Relaxed point defects in TiZn5Li2S8 (P-4)

Each is one defect in a periodic cell, named by the atoms that it adds and removes. Nearby atoms may have rearranged, and its site needn't be the most stable one. Unless it was free, the lattice is the bulk crystal's, which may come from another functional.

One interstitial Cu atom (CuLi8S32Ti4Zn20, net moment 1 μB), relaxed in r2SCAN with the lattice free:
65
Lattice="10.9136 0.0058 0 0.0058 10.8899 0 -16.3617 16.3261 10.7699" pbc="T T T"
S 4.078 4.155 1.221
S 1.407 6.733 1.228
S 6.894 6.742 1.239
S -1.358 9.633 1.228
S 4.068 9.63 1.239
S 6.885 12.217 1.221
S -1.321 4.114 1.283
S 1.37 12.251 1.283
Li 0.024 8.183 2.643
Cu 0.027 13.628 2.573
Li 5.484 13.631 2.644
Zn 2.781 5.469 2.744
Li 5.481 8.186 2.671
Zn -2.732 10.896 2.744
Zn -2.696 5.45 2.804
Zn 2.745 10.915 2.804
S -1.329 12.288 3.926
S 1.384 14.967 3.926
S -1.35 6.841 3.967
S 4.098 6.812 3.981
S 1.399 9.524 3.967
S -4.049 9.554 3.981
S 4.132 12.264 3.967
S -4.077 14.991 3.967
Li 0.027 13.628 5.248
Zn -2.714 8.183 5.319
Zn 2.762 8.182 5.319
Zn 0.02 10.798 5.306
Zn -5.43 10.892 5.318
Zn -8.056 13.624 5.309
Zn -2.803 13.626 5.309
Zn -5.429 16.358 5.318
Zn 0.034 16.457 5.306
S -9.556 12.297 6.629
S -1.303 14.953 6.629
S -4.055 17.708 6.646
S -6.798 20.432 6.646
S -4.069 12.259 6.665
S -6.79 14.991 6.665
S -9.506 17.715 6.665
S -1.347 20.425 6.665
Zn -5.427 19.07 7.812
Zn -5.429 13.625 7.852
Zn -10.883 19.067 7.855
Zn -10.886 13.622 7.989
Li -8.157 16.343 7.992
Li -2.696 16.341 7.963
Li -8.158 21.799 7.963
Li -2.697 21.797 7.992
S -9.574 14.956 9.439
S -4.149 14.975 9.423
S -12.192 17.732 9.408
S -6.705 17.743 9.402
S -9.575 20.402 9.408
S -4.148 20.397 9.402
S -12.193 23.178 9.439
S -6.704 23.164 9.423
Ti -10.897 16.354 10.719
Ti -5.424 16.38 10.719
Zn -13.628 19.059 10.7
Zn -8.138 19.074 10.7
Ti -10.87 21.78 10.719
Ti -5.429 21.759 10.719
Zn -13.625 24.524 10.724
Zn -8.136 24.499 10.724
